Relaxed point defects in AgGaZnS3 (C2221)

Each is one defect in a periodic cell, named by the atoms that it adds and removes. Nearby atoms may have rearranged, and its site needn't be the most stable one. Unless it was free, the lattice is the bulk crystal's, which may come from another functional.

Ga in place of one S atom (Ag8Ga9S23Zn8, charge -1), loosely relaxed in r2SCAN:
48
Lattice="2.8568 7.9392 5.5098 2.8568 -7.9392 5.5098 11.4273 0 0" pbc="T T T"
Ga 1.395 0.004 0.005
Ga 8.569 -1.371 1.325
Ga 2.838 -1.31 1.365
Ag 11.211 1.334 1.383
Ag 5.667 1.368 1.354
S 7.255 -2.716 2.596
S 1.595 -2.826 2.676
S 4.223 -0.078 2.823
S 9.75 -0.084 2.81
S 1.549 2.58 2.754
S 7.211 2.695 2.883
Ag 11.466 -1.465 4.045
Zn 11.458 3.899 4.026
Zn 2.936 -4.01 4.13
Zn 8.62 -3.866 4.144
Ga 2.93 1.271 4.083
Ag 5.788 -1.459 4.209
Ga 8.513 1.299 4.152
Zn 5.75 4.036 4.166
S 4.182 2.717 5.337
S 9.92 2.678 5.298
S 12.703 -5.187 5.372
S 7.13 -5.113 5.386
S 13.033 -0.02 5.436
S 7.293 0.011 5.584
S 12.719 5.097 5.635
S 7.104 5.212 5.635
S 4.207 -2.746 5.686
S 9.914 -2.652 5.692
Ga 14.265 -1.332 6.839
Ag 11.501 1.438 6.798
Zn 8.617 3.944 6.822
Zn 5.808 -3.954 6.924
Zn 11.401 -3.981 6.911
Ag 5.743 1.504 6.941
Zn 14.342 3.925 6.92
Ga 8.616 -1.255 6.962
S 12.969 -2.716 8.123
S 9.925 0.086 8.217
S 15.476 0.067 8.176
S 7.219 -2.567 8.268
S 12.94 2.73 8.398
S 7.343 2.787 8.351
Ag 11.402 -1.389 9.607
Ga 14.262 1.344 9.638
Ag 5.477 -1.302 9.692
Ga 8.583 1.335 9.717
S 13.036 -0.013 11.001

Ga in place of one S atom (Ag8Ga9S23Zn8, charge -3), loosely relaxed in r2SCAN:
48
Lattice="2.8568 7.9392 5.5098 2.8568 -7.9392 5.5098 11.4273 0 0" pbc="T T T"
Ag 11.398 1.045 1.138
Ga 8.538 -1.398 1.379
Ag 5.825 1.455 1.378
Ga 3.029 -1.278 1.543
S 1.637 -2.83 2.742
S 7.256 -2.77 2.673
S 9.77 -0.067 2.756
S 1.546 2.589 2.756
S 4.37 0.065 2.941
S 7.255 2.811 2.908
Ag 11.514 -1.367 4.034
Ga 8.525 1.365 4.026
Zn 11.474 3.898 3.981
Zn 2.927 -4.144 4.105
Zn 8.634 -3.984 4.143
Ga 2.994 1.426 4.107
Ag 5.796 -1.507 4.27
Zn 4.778 5.311 4.644
S 7.14 -5.339 5.255
S 9.982 2.639 5.267
S 4.193 2.936 5.322
S 12.734 -5.279 5.396
S 13.157 -0.004 5.41
S 9.986 -2.706 5.547
S 7.345 0.06 5.485
Ga 4.502 7.635 5.48
S 10.171 7.847 5.459
S 4.181 -2.84 5.61
S 12.618 4.995 5.731
S 7.18 5.174 5.794
Zn 5.793 -4.15 6.74
Ag 11.554 1.38 6.742
Ga 14.34 -1.368 6.814
Ga 8.616 -1.346 6.781
Ag 5.721 1.555 6.777
Zn 8.683 3.86 6.84
Zn 11.409 -4.05 6.884
Zn 14.352 3.916 6.993
S 7.162 -2.681 7.836
S 9.986 -0.06 8.047
S 12.995 -2.714 8.08
S 15.581 0.013 8.155
S 7.364 2.652 8.343
S 12.979 2.63 8.404
Ag 11.304 -1.516 9.611
Ga 8.587 1.085 9.586
Ga 14.321 1.251 9.643
Ag 16.671 -1.09 10.119

Ga in place of one S atom (Ag8Ga9S23Zn8, charge +2, atomic moments summing to 0.7 μB), relaxed in r2SCAN:
48
Lattice="2.8568 7.9392 5.5098 2.8568 -7.9392 5.5098 11.4273 0 0" pbc="T T T"
S 7.321 -0.014 0.013
Ga 8.585 -1.325 1.369
Ag 5.681 1.344 1.394
Ga 2.815 -1.541 1.547
Ag 11.356 1.457 1.477
S 7.269 -2.71 2.609
S 1.437 -2.836 2.737
S 4.083 -0.074 2.731
S 9.865 -0.045 2.77
S 1.574 2.656 2.827
S 7.238 2.683 2.869
Zn 8.589 -3.922 4.147
Ag 5.755 -1.391 4.122
Ga 2.874 1.268 4.137
Ga 8.59 1.34 4.123
Zn 5.746 3.972 4.129
Zn 11.471 3.991 4.099
Zn 2.89 -3.945 4.195
Ag 11.42 -1.408 4.203
S 4.183 2.699 5.331
S 9.952 2.711 5.349
S 12.795 -5.28 5.387
S 7.042 -5.226 5.382
S 7.327 0.022 5.493
S 13.028 -0.007 5.53
S 4.226 -2.691 5.648
S 7.022 5.28 5.597
S 9.902 -2.726 5.691
S 12.814 5.219 5.66
Ag 5.733 1.428 6.847
Zn 8.639 4.035 6.77
Zn 5.761 -3.956 6.881
Zn 11.445 -4.006 6.916
Ga 8.588 -1.278 6.871
Ga 14.306 -1.326 6.886
Ag 11.421 1.378 6.897
Zn 14.282 3.836 6.898
S 12.979 -2.708 8.136
S 7.267 -2.644 8.179
S 15.567 0.052 8.246
S 9.794 0.046 8.303
S 7.214 2.878 8.254
S 12.928 2.682 8.425
Ga 8.556 1.568 9.449
Ag 5.598 -1.489 9.539
Ag 11.444 -1.356 9.591
Ga 14.266 1.306 9.657
Ga 7.213 0.001 10.991

Ga in place of one S atom (Ag8Ga9S23Zn8, charge -2, atomic moments summing to 0.5 μB), relaxed in r2SCAN:
48
Lattice="2.8568 7.9392 5.5098 2.8568 -7.9392 5.5098 11.4273 0 0" pbc="T T T"
Ga 1.214 0.015 0.023
Ga 2.748 -1.273 1.271
Ga 8.585 -1.334 1.357
Ag 5.655 1.379 1.362
Ag 11.314 1.474 1.507
S 7.262 -2.694 2.618
S 1.603 -2.832 2.674
S 4.179 -0.053 2.796
S 9.758 -0.017 2.809
S 1.594 2.724 2.875
S 7.214 2.701 2.882
Ag 11.478 -1.428 3.994
Zn 2.932 -4.026 4.132
Zn 8.626 -3.894 4.13
Ga 2.939 1.304 4.092
Zn 11.448 3.966 4.086
Ag 5.746 -1.41 4.182
Ga 8.506 1.312 4.166
Zn 5.758 4.045 4.17
S 7.132 -5.175 5.318
S 9.924 2.682 5.323
S 12.705 -5.19 5.397
S 13.048 -0.017 5.427
S 4.213 2.715 5.366
S 9.933 -2.641 5.636
S 7.281 0.013 5.588
S 7.112 5.206 5.647
S 4.208 -2.75 5.674
S 12.726 5.139 5.672
Zn 5.823 -4.022 6.849
Ga 14.27 -1.335 6.839
Ag 11.501 1.39 6.81
Zn 8.621 3.946 6.845
Zn 11.385 -3.974 6.894
Ga 8.619 -1.283 6.93
Zn 14.348 3.934 6.924
Ag 5.731 1.488 6.985
S 7.269 -2.689 8.148
S 12.957 -2.715 8.12
S 15.49 0.016 8.209
S 9.907 0.053 8.197
S 12.96 2.7 8.39
S 7.348 2.779 8.361
Ag 5.577 -1.444 9.586
Ag 11.386 -1.383 9.614
Ga 14.289 1.33 9.657
Ga 8.495 1.228 9.754
S 13.033 -0.012 11.01

Ga in place of one Ag atom (Ag7Ga9S24Zn8, charge +2), loosely relaxed in r2SCAN:
48
Lattice="2.8568 7.9392 5.5098 2.8568 -7.9392 5.5098 11.4273 0 0" pbc="T T T"
S 7.351 -0.01 0.028
S 1.449 0.081 0.103
Ga 8.624 -1.38 1.307
Ga 2.811 -1.384 1.447
Ag 5.716 1.388 1.373
Ga 11.43 1.353 1.374
S 7.298 -2.68 2.627
S 1.475 -2.767 2.658
S 4.079 -0.007 2.725
S 9.985 0.087 2.651
S 12.796 2.601 2.77
S 7.253 2.699 2.884
Zn 2.917 -3.915 4.114
Ag 5.714 -1.359 4.097
Ga 2.817 1.25 4.128
Zn 5.703 3.998 4.107
Zn 11.371 4.024 4.146
Zn 8.586 -3.943 4.155
Ag 11.43 -1.379 4.156
Ga 8.616 1.4 4.155
S 4.135 2.696 5.29
S 7.035 -5.24 5.378
S 7.393 -0.022 5.432
S 9.936 2.722 5.433
S 12.92 -5.337 5.489
S 12.981 0.018 5.55
S 4.195 -2.682 5.624
S 12.809 5.172 5.605
S 6.993 5.257 5.636
S 9.937 -2.723 5.655
Ag 5.739 1.383 6.749
Zn 5.711 -3.974 6.826
Zn 11.435 -3.973 6.945
Ga 8.577 -1.342 6.886
Ga 14.29 -1.309 6.883
Zn 14.283 3.849 6.887
Zn 8.574 4.008 6.888
Ag 11.407 1.383 7.018
S 7.21 -2.722 8.114
S 12.955 -2.68 8.143
S 15.593 0.014 8.224
S 9.752 -0.02 8.342
S 7.208 2.721 8.338
S 13.01 2.691 8.485
Ag 5.719 -1.386 9.612
Ga 14.33 1.246 9.647
Ga 8.526 1.399 9.62
Ag 11.434 -1.363 9.667

Ga in place of one Zn atom (Ag8Ga9S24Zn7, charge +1), relaxed in r2SCAN:
48
Lattice="2.8568 7.9392 5.5098 2.8568 -7.9392 5.5098 11.4273 0 0" pbc="T T T"
Ga 2.858 -1.303 1.338
Ga 8.574 -1.306 1.413
Ag 5.718 1.372 1.37
Ag 11.432 1.41 1.372
S 1.483 -2.719 2.594
S 7.243 -2.706 2.614
S 4.096 -0.012 2.761
S 9.831 0.025 2.76
S 1.537 2.717 2.886
S 7.215 2.701 2.902
Zn 2.866 -3.97 4.145
Zn 8.567 -3.897 4.138
Ag 5.722 -1.38 4.13
Ag 11.408 -1.372 4.14
Ga 2.815 1.298 4.124
Ga 8.564 1.338 4.149
Zn 5.723 4.04 4.12
Zn 11.418 3.967 4.111
S 7.074 -5.239 5.353
S 12.752 -5.227 5.371
S 4.156 2.722 5.407
S 9.907 2.72 5.385
S 4.455 -7.918 5.496
S 7.317 -0.002 5.512
S 13.021 -0.019 5.521
S 10.193 7.923 5.498
S 4.194 -2.721 5.627
S 9.915 -2.718 5.647
S 7.042 5.233 5.646
S 12.806 5.219 5.664
Zn 5.731 -4.014 6.856
Zn 11.417 -4.015 6.908
Ga 14.288 -1.359 6.884
Ga 8.576 -1.33 6.882
Ag 5.723 1.383 6.889
Ag 11.422 1.386 6.881
Zn 8.569 3.943 6.888
Ga 14.286 3.938 6.884
S 7.235 -2.718 8.118
S 12.951 -2.721 8.139
S 15.55 -0.02 8.25
S 9.832 -0.005 8.257
S 7.234 2.716 8.389
S 12.991 2.722 8.361
Ag 5.735 -1.38 9.621
Ag 11.425 -1.386 9.636
Ga 8.582 1.333 9.619
Ga 14.327 1.296 9.646

One Ag vacancy (Ag15Ga16S48Zn16, charge -1), relaxed in r2SCAN:
95
Lattice="11.4273 0 -5.5098 8.5705 7.9392 5.5098 2.8568 -7.9392 11.0196" pbc="T T T"
S 9.891 0.14 -2.879
S 12.868 2.6 -2.693
Ag 11.361 -1.3 -1.457
Ga 8.616 1.309 -1.423
Ga 14.248 1.359 -1.412
S 9.907 2.715 -0.139
S 15.609 2.711 -0.138
S 7.335 0.01 -0.015
S 13.029 -0.008 -0.008
S 9.922 -2.686 0.113
S 1.532 0.139 0.13
Zn 11.424 -3.992 1.372
Ga 2.812 -1.265 1.356
Ga 8.576 -1.316 1.359
Ga 14.276 -1.328 1.371
Ag 5.711 1.381 1.373
Ag 11.433 1.385 1.369
Zn 8.568 3.93 1.363
Zn 14.301 3.957 1.376
Ga 17.184 6.673 1.402
S 7.241 -2.702 2.607
S 12.958 -2.72 2.626
S 10.07 5.243 2.627
S 15.826 5.256 2.615
S 4.111 -0.004 2.768
S 9.824 0.002 2.759
S 15.532 -0.001 2.756
S 7.234 2.716 2.895
S 12.954 2.726 2.891
S 18.659 2.716 2.887
Zn 8.573 -3.934 4.124
Ag 5.712 -1.394 4.133
Ag 11.431 -1.397 4.135
Ag 17.139 -1.404 4.134
Ga 8.57 1.337 4.134
Ga 14.288 1.34 4.132
Zn 5.706 4.018 4.143
Zn 11.424 4.027 4.129
Zn 17.139 4.023 4.129
Ag 14.285 6.552 4.13
Zn 14.24 -3.992 4.187
Ag 8.646 6.629 4.212
S 7.05 -5.232 5.374
S 9.905 2.718 5.378
S 15.617 2.725 5.381
S 12.841 -5.345 5.455
S 7.328 -0.005 5.511
S 13.037 0.006 5.508
S 18.746 -0.001 5.511
S 9.918 -2.73 5.647
S 15.621 -2.712 5.643
S 7.046 5.248 5.637
S 12.739 5.26 5.646
S 4.194 -2.718 5.65
Ag 8.572 -6.562 6.905
Zn 11.48 -4.072 6.852
Zn 17.086 -4.07 6.926
Zn 5.699 -4.031 6.902
Ga 8.583 -1.347 6.884
Ga 14.284 -1.345 6.888
Ag 5.707 1.385 6.877
Ag 11.422 1.378 6.889
Ag 17.148 1.393 6.894
Zn 8.565 3.965 6.886
Zn 14.264 3.96 6.883
S 7.236 -2.717 8.122
S 12.945 -2.714 8.13
S 18.645 -2.732 8.12
S 10.089 5.247 8.134
S 9.82 -0.007 8.271
S 15.535 -0.003 8.26
S 4.371 -5.231 8.415
S 10.102 -5.224 8.402
S 12.947 2.716 8.399
S 18.676 2.718 8.401
Zn 8.561 -3.961 9.641
Zn 14.323 -3.991 9.595
Ag 11.434 -1.402 9.646
Ag 17.144 -1.399 9.643
Ga 8.565 1.333 9.644
Ga 14.288 1.331 9.638
Zn 11.42 4.021 9.632
Ga 5.67 -6.642 9.691
Ga 20.027 1.358 9.684
S 7.036 -5.233 10.887
S 9.907 2.709 10.883
S 13.036 0.007 11.021
S 18.738 -0.002 11.013
S 15.611 -2.72 11.149
S 9.889 -2.71 11.153
Ga 8.564 -1.334 12.42
Ga 14.284 -1.337 12.4
Ag 11.416 1.372 12.417
S 9.815 -0.017 13.797
S 15.513 -0.003 13.786
